Relaxed surfaces of HfZrSb (P4/nmm)

Miller indices refer to the conventional cell with roughly a = 4.1 Å, c = 7.9 Å. A slab's termination, or an adsorbate's site, needn't be the most stable one. Unless it was free, the lattice is the bulk crystal's, which may come from another functional.

A (001) slab (4 Hf, 4 Sb and 4 Zr atoms), relaxed in r2SCAN:
12
Lattice="4.076 0 0 0 4.076 0 0 0 28.8805" pbc="T T F"
Hf 1.019 1.019 8.01
Sb 3.057 3.057 7.99
Zr 3.057 1.019 10.369
Zr 1.019 3.057 10.369
Sb 1.019 1.019 12.593
Hf 3.057 3.057 13.405
Hf 1.019 1.019 15.476
Sb 3.057 3.057 16.287
Zr 3.057 1.019 18.512
Zr 1.019 3.057 18.512
Sb 1.019 1.019 20.891
Hf 3.057 3.057 20.871

A (111) slab (8 Hf, 8 Sb and 8 Zr atoms), relaxed in r2SCAN with the first 12 atoms held:
24
Lattice="5.7643 0 0 2.8821 8.5209 0 0 0 24.3635" pbc="T T F"
Sb 5.764 8.15 10.212
Hf 5.764 0.321 10.461
Zr 4.323 5.596 10.826
Zr 7.205 5.596 10.826
Hf 2.882 2.351 11.19
Sb 5.764 3.042 11.439
Sb 2.882 7.175 12.925
Hf 5.764 7.867 13.173
Zr 4.323 4.621 13.538
Zr 7.205 4.621 13.538
Hf 5.764 1.376 13.903
Sb 2.882 2.067 14.151
Sb 5.764 0.817 7.413
Hf 2.882 1.296 8.025
Zr 4.386 6.761 8.051
Zr 7.143 6.761 8.051
Sb 2.882 4.118 8.5
Hf 5.764 3.462 8.617
Hf 2.882 6.755 15.746
Sb 5.764 6.099 15.863
Hf 2.882 0.401 16.339
Zr 1.504 3.457 16.313
Zr 4.26 3.457 16.313
Sb 5.764 0.88 16.95

A (110) slab (16 Hf, 16 Sb and 16 Zr atoms), relaxed in r2SCAN:
48
Lattice="5.7643 0 0 0 16.0373 0 0 0 26.5286" pbc="T T F"
Zr 1.441 0 7.548
Zr 4.323 0 7.548
Sb 0 2.263 8.753
Sb 2.882 5.722 8.78
Sb 0 10.315 8.78
Sb 2.882 13.774 8.753
Hf 2.882 2.809 9.135
Hf 0 13.229 9.135
Hf 0 5.059 9.254
Hf 2.882 10.978 9.254
Zr 1.441 8.019 10.165
Zr 4.323 8.019 10.165
Zr 1.441 0 10.41
Zr 4.323 0 10.41
Hf 2.882 5.081 11.732
Hf 0 10.957 11.732
Hf 0 2.949 11.781
Hf 2.882 13.089 11.781
Sb 2.882 2.184 11.93
Sb 0 5.872 11.901
Sb 2.882 10.165 11.901
Sb 0 13.853 11.93
Zr 1.441 8.019 13.242
Zr 4.323 8.019 13.242
Zr 1.441 0 13.287
Zr 4.323 0 13.287
Sb 0 2.146 14.627
Sb 2.882 5.835 14.599
Sb 0 10.202 14.599
Sb 2.882 13.891 14.627
Hf 0 5.07 14.747
Hf 2.882 10.967 14.747
Hf 2.882 2.938 14.797
Hf 0 13.099 14.797
Zr 1.441 8.019 16.119
Zr 4.323 8.019 16.119
Zr 1.441 0 16.364
Zr 4.323 0 16.364
Hf 0 2.959 17.275
Hf 2.882 13.078 17.275
Hf 2.882 5.21 17.394
Hf 0 10.827 17.394
Sb 2.882 2.297 17.749
Sb 0 13.74 17.749
Sb 0 5.755 17.775
Sb 2.882 10.282 17.775
Zr 1.441 8.019 18.981
Zr 4.323 8.019 18.981

A (112) slab (10 Hf, 10 Sb and 10 Zr atoms), relaxed in r2SCAN:
30
Lattice="5.7643 0 0 0 9.8755 0 0 0 25.4422" pbc="T T F"
Sb 2.882 2.413 7.646
Hf 0 2.287 7.866
Sb 2.882 7.764 7.996
Zr 1.391 5.164 8.063
Zr 4.373 5.164 8.063
Hf 0 7.94 8.88
Hf 2.882 0.101 9.857
Sb 0 0.589 10.222
Zr 1.448 3.203 10.367
Zr 4.316 3.203 10.367
Sb 0 5.761 10.66
Hf 2.882 6.413 10.717
Hf 0 8.229 12.084
Sb 2.882 8.673 12.583
Zr 1.447 1.464 12.721
Zr 4.317 1.464 12.721
Sb 2.882 4.131 12.859
Hf 0 4.574 13.358
Hf 2.882 6.391 14.725
Sb 0 7.042 14.782
Zr 1.448 9.601 15.075
Zr 4.316 9.601 15.075
Sb 0 2.339 15.22
Hf 2.882 2.828 15.585
Hf 0 4.864 16.562
Sb 2.882 5.039 17.447
Zr 1.391 7.64 17.379
Zr 4.373 7.64 17.379
Hf 0 0.642 17.576
Sb 2.882 0.515 17.797
